Relaxed surfaces of TiZn (Fd-3m)

Miller indices refer to the conventional cell with roughly a = 11.4 Å. A slab's termination, or an adsorbate's site, needn't be the most stable one. Unless it was free, the lattice is the bulk crystal's, which may come from another functional.

A (111) slab (48 Ti and 48 Zn atoms, net moment 59.8 μB), relaxed in r2SCAN with the first 34 atoms held:
96
Lattice="8.0968 0 0 0 14.024 0 0 0 27.9219" pbc="T T F"
Zn 2.024 4.264 12.576
Zn 0.656 6.633 12.576
Zn 3.392 6.633 12.576
Zn 6.073 11.276 12.576
Zn 4.704 13.645 12.576
Zn 7.441 13.645 12.576
Ti 0.511 2.043 12.718
Ti 3.538 2.043 12.718
Ti 6.073 6.433 12.718
Ti 4.559 9.055 12.718
Ti 7.586 9.055 12.718
Ti 2.024 13.445 12.718
Zn 6.073 3.506 13.112
Zn 2.024 10.518 13.112
Zn 6.073 1.169 13.961
Zn 0 4.675 13.961
Zn 4.048 4.675 13.961
Zn 2.024 8.181 13.961
Zn 0 11.687 13.961
Zn 4.048 11.687 13.961
Zn 2.024 5.843 14.81
Zn 6.073 12.855 14.81
Ti 0.511 0.295 15.204
Ti 3.538 0.295 15.204
Ti 2.024 2.917 15.204
Ti 4.559 7.307 15.204
Ti 7.586 7.307 15.204
Ti 6.073 9.929 15.204
Zn 4.704 2.716 15.346
Zn 7.441 2.716 15.346
Zn 6.073 5.086 15.346
Zn 0.656 9.728 15.346
Zn 3.392 9.728 15.346
Zn 2.024 12.098 15.346
Zn 1.939 3.343 7.546
Zn 0.073 0.058 7.595
Zn 4.154 7.127 7.599
Zn 2.248 1.016 8.161
Zn 6.245 8.283 8.222
Zn 5.928 0.332 8.608
Zn 7.271 11.973 8.605
Zn 3.327 5.075 8.668
Zn 0.627 5.161 8.654
Zn 1.891 7.375 8.65
Zn 4.725 12.089 8.702
Ti 7.606 2.599 8.765
Ti 3.559 9.605 8.845
Ti 4.521 2.631 8.893
Ti 6.042 5.287 8.879
Ti 1.971 12.3 8.851
Ti 0.522 9.664 8.986
Ti 3.592 0.245 10.242
Ti 7.621 7.309 10.24
Ti 0.647 0.35 10.338
Ti 2.047 2.864 10.27
Ti 4.652 7.375 10.266
Ti 6.079 9.949 10.253
Zn 2.029 5.838 10.651
Zn 6.104 12.875 10.655
Ti 6.07 1.74 11.051
Ti 4.546 4.407 11.086
Ti 7.587 4.374 11.052
Ti 2.037 8.747 11.093
Ti 0.475 11.411 11.095
Ti 3.533 11.39 11.058
Ti 6.085 0.602 16.829
Ti 0.497 4.942 16.836
Ti 4.524 11.963 16.827
Ti 3.539 4.976 16.87
Ti 2.022 7.61 16.871
Ti 7.581 11.983 16.864
Zn 6.078 3.511 17.271
Zn 2.055 10.498 17.267
Ti 4.695 9 17.584
Ti 0.604 1.974 17.656
Ti 3.573 2.04 17.682
Ti 6.096 6.486 17.652
Ti 7.64 9.104 17.679
Ti 2.031 13.425 17.669
Ti 4.571 13.709 18.936
Ti 1.994 4.063 19.043
Ti 0.473 6.718 19.029
Ti 6.02 11.074 19.071
Ti 7.607 13.768 19.077
Ti 3.558 6.75 19.157
Zn 0.677 11.284 19.22
Zn 5.939 1.974 19.272
Zn 4.675 4.188 19.268
Zn 7.375 4.274 19.254
Zn 1.879 9.018 19.314
Zn 3.223 11.4 19.317
Zn 2.197 1.066 19.7
Zn 6.297 8.333 19.761
Zn 0.106 2.222 20.323
Zn 4.121 9.291 20.327
Zn 5.987 6.006 20.376

A (331) slab (48 Ti and 48 Zn atoms, net moment 60.9 μB), relaxed in r2SCAN with the first 41 atoms held:
96
Lattice="8.0968 0 0 4.0484 17.6465 0 0 0 25.1715" pbc="T T F"
Zn 8.753 15.337 10.828
Zn 11.489 15.337 10.828
Ti 3.538 8.476 10.891
Ti 8.607 8.476 10.891
Ti 6.073 15.099 10.885
Ti 4.559 2.669 11.21
Ti 7.586 2.669 11.21
Zn 2.024 4.179 11.379
Zn 4.048 13.003 11.379
Zn 8.097 13.003 11.379
Ti 4.559 5.69 11.547
Ti 7.586 5.69 11.547
Zn 4.704 10.668 11.929
Zn 7.441 10.668 11.929
Ti 10.121 10.907 11.873
Ti 4.559 17.529 11.867
Ti 7.586 17.529 11.867
Ti 6.073 8.121 12.529
Zn 2.024 1.995 12.568
Zn 10.121 13.768 12.604
Zn 10.121 16.253 12.692
Zn 6.073 1.092 12.78
Zn 6.073 12.865 12.817
Ti 2.024 6.74 12.855
Ti 6.073 3.953 13.512
Zn 3.392 4.192 13.455
Zn 8.753 4.192 13.455
Ti 4.559 14.977 13.517
Ti 7.586 14.977 13.517
Ti 3.538 9.17 13.837
Ti 8.607 9.17 13.837
Zn 4.048 1.858 14.006
Zn 8.097 1.858 14.006
Zn 6.073 10.681 14.006
Ti 3.538 12.191 14.174
Ti 8.607 12.191 14.174
Ti 4.559 6.384 14.494
Ti 7.586 6.384 14.494
Ti 6.073 17.408 14.5
Zn 8.753 17.169 14.556
Zn 11.489 17.169 14.556
Zn 2.024 0.747 7.375
Zn 2.024 3.195 7.512
Zn 2.024 5.759 7.592
Zn 10.121 17.443 7.604
Ti 6.073 11.232 7.766
Zn 4.743 8.866 8.088
Zn 7.402 8.866 8.088
Ti 4.516 1.827 8.538
Ti 7.629 1.827 8.538
Ti 2.024 8.574 8.495
Zn 10.121 15.283 8.645
Zn 4.073 6.558 8.716
Zn 8.072 6.558 8.716
Ti 4.594 13.923 8.704
Ti 7.551 13.923 8.704
Ti 4.606 16.803 8.97
Ti 7.539 16.803 8.97
Zn 3.429 4.212 9.298
Zn 8.716 4.212 9.298
Ti 3.654 10.993 9.356
Ti 8.491 10.993 9.356
Ti 6.073 4.431 9.509
Ti 2.024 1.586 9.838
Zn 10.121 13.102 9.78
Zn 6.073 7.25 9.943
Zn 6.073 9.709 10.111
Ti 6.073 0.195 10.203
Zn 2.024 6.369 10.25
Zn 6.073 12.235 10.182
Zn 2.024 2.622 15.199
Zn 6.073 8.53 15.218
Ti 10.121 14.653 15.158
Zn 2.024 5.151 15.269
Zn 2.024 7.603 15.44
Ti 6.073 13.202 15.45
Zn 6.073 1.751 15.608
Ti 10.121 10.427 15.925
Ti 4.421 3.84 16.042
Ti 7.724 3.84 16.042
Zn 4.785 10.707 16.171
Zn 7.361 10.707 16.171
Ti 4.647 15.648 16.395
Ti 7.498 15.648 16.395
Zn 4.049 8.353 16.599
Zn 8.096 8.353 16.599
Ti 0.549 0.937 16.676
Ti 3.5 0.937 16.676
Zn 10.121 17.219 16.747
Ti 6.073 6.204 16.81
Ti 3.574 13.027 16.791
Ti 8.571 13.027 16.791
Zn 3.353 6.021 17.255
Zn 8.792 6.021 17.255
Ti 2.024 3.648 17.612
Zn 10.121 15.048 17.752
